Relaxed structures: GaN/In0.125Al0.5Ga0.375N on GaN(10−10)

Each layer is strained to the substrate's lattice, and an alloy is one quasirandom cell.

A superlattice of the two layers (Al16Ga44In4N64), relaxed in r2SCAN:
128
Lattice="10.362 0 0 0 6.364 0 0 0 22.0415" pbc="T T T"
N 0.686 1.59 0.92
Ga 9.111 1.59 0.918
Ga 3.881 4.74 0.922
N 0.649 4.766 0.851
N 5.86 4.764 0.853
Ga 9.059 4.758 0.882
Ga 3.841 1.612 0.974
N 5.78 1.59 1.086
Ga 1.291 3.197 1.835
N 8.426 3.176 1.833
Ga 1.293 6.341 1.818
N 3.243 6.34 1.838
N 8.428 6.356 1.814
N 3.235 3.197 1.897
Ga 6.469 3.201 1.882
Ga 6.468 6.335 1.865
N 0.649 3.185 3.675
Ga 3.882 3.186 3.71
N 5.836 3.197 3.713
Ga 9.062 3.181 3.68
N 5.835 6.346 3.702
N 0.653 6.358 3.664
Ga 3.88 6.356 3.681
Ga 9.063 6.359 3.67
Ga 1.289 1.589 4.593
N 3.243 1.584 4.602
Ga 6.472 1.587 4.603
N 8.426 1.586 4.602
Ga 1.287 4.773 4.603
N 3.238 4.777 4.613
Ga 6.477 4.774 4.63
N 8.429 4.773 4.608
N 0.653 1.592 6.439
Ga 3.88 1.591 6.437
N 5.836 1.592 6.443
Ga 9.064 1.591 6.449
N 0.653 4.772 6.445
Ga 3.879 4.774 6.442
N 5.833 4.773 6.456
Ga 9.066 4.772 6.454
N 3.24 0.001 7.344
Ga 1.289 0.001 7.366
Ga 6.475 0 7.361
N 8.427 0 7.379
Ga 1.29 3.182 7.371
N 3.243 3.181 7.357
Ga 6.473 3.183 7.365
N 8.428 3.181 7.385
Ga 3.88 0.001 9.17
N 0.651 3.187 9.216
Ga 3.876 3.185 9.196
N 5.837 3.19 9.2
Ga 9.06 3.185 9.234
N 0.647 6.363 9.207
N 5.839 6.362 9.192
Ga 9.06 6.363 9.223
Ga 1.276 1.588 10.138
N 3.228 1.578 10.076
Ga 6.481 1.591 10.095
Ga 1.278 4.78 10.149
N 3.234 4.792 10.087
Ga 6.477 4.78 10.124
N 8.442 1.587 10.179
N 8.44 4.779 10.188
Ga 3.847 1.575 11.906
N 5.812 1.595 11.903
Ga 3.849 4.802 11.923
N 0.615 1.579 11.991
Al 9.074 1.577 11.963
N 0.617 4.793 12.011
N 5.822 4.783 11.965
Al 9.072 4.792 11.976
N 3.103 3.186 12.666
Ga 6.471 0.037 12.848
Al 1.227 3.179 12.83
Ga 6.528 3.162 12.801
N 8.498 3.18 12.812
Al 1.256 0.013 12.877
N 3.172 0.01 12.893
N 8.465 0.006 12.887
N 5.724 0.157 14.639
N 5.971 3.045 14.623
In 3.85 3.159 14.636
Al 3.82 0.034 14.686
Al 9.111 0.017 14.69
N 0.634 0.056 14.671
N 0.724 3.136 14.672
Ga 9.112 3.151 14.685
N 3.125 1.474 15.647
N 8.43 1.537 15.629
Al 1.252 1.573 15.63
Al 6.509 1.574 15.595
Ga 1.252 4.798 15.61
In 6.52 4.81 15.584
N 8.652 4.805 15.622
N 3.213 4.897 15.622
N 0.623 1.602 17.44
Ga 3.857 1.588 17.431
N 5.854 1.594 17.392
Al 9.073 1.593 17.429
Al 9.124 4.759 17.446
N 0.654 4.762 17.489
Ga 3.817 4.778 17.455
N 5.768 4.777 17.541
Al 1.239 0.008 18.326
N 3.113 0.016 18.251
Al 1.267 3.174 18.348
N 8.475 3.18 18.338
Ga 6.527 6.361 18.34
N 8.503 6.354 18.288
N 3.181 3.169 18.4
Ga 6.472 3.19 18.367
N 0.642 3.226 20.142
Al 9.118 3.191 20.146
Al 3.829 3.203 20.199
N 5.728 3.312 20.161
N 5.976 6.249 20.164
N 0.728 6.32 20.165
In 3.859 6.341 20.206
Ga 9.115 6.331 20.165
Ga 1.268 1.618 21.098
N 8.64 1.625 21.069
Al 1.264 4.744 21.099
Al 6.505 4.748 21.096
N 8.416 4.707 21.063
In 6.519 1.632 21.159
N 3.227 1.73 21.181
N 3.133 4.628 21.183
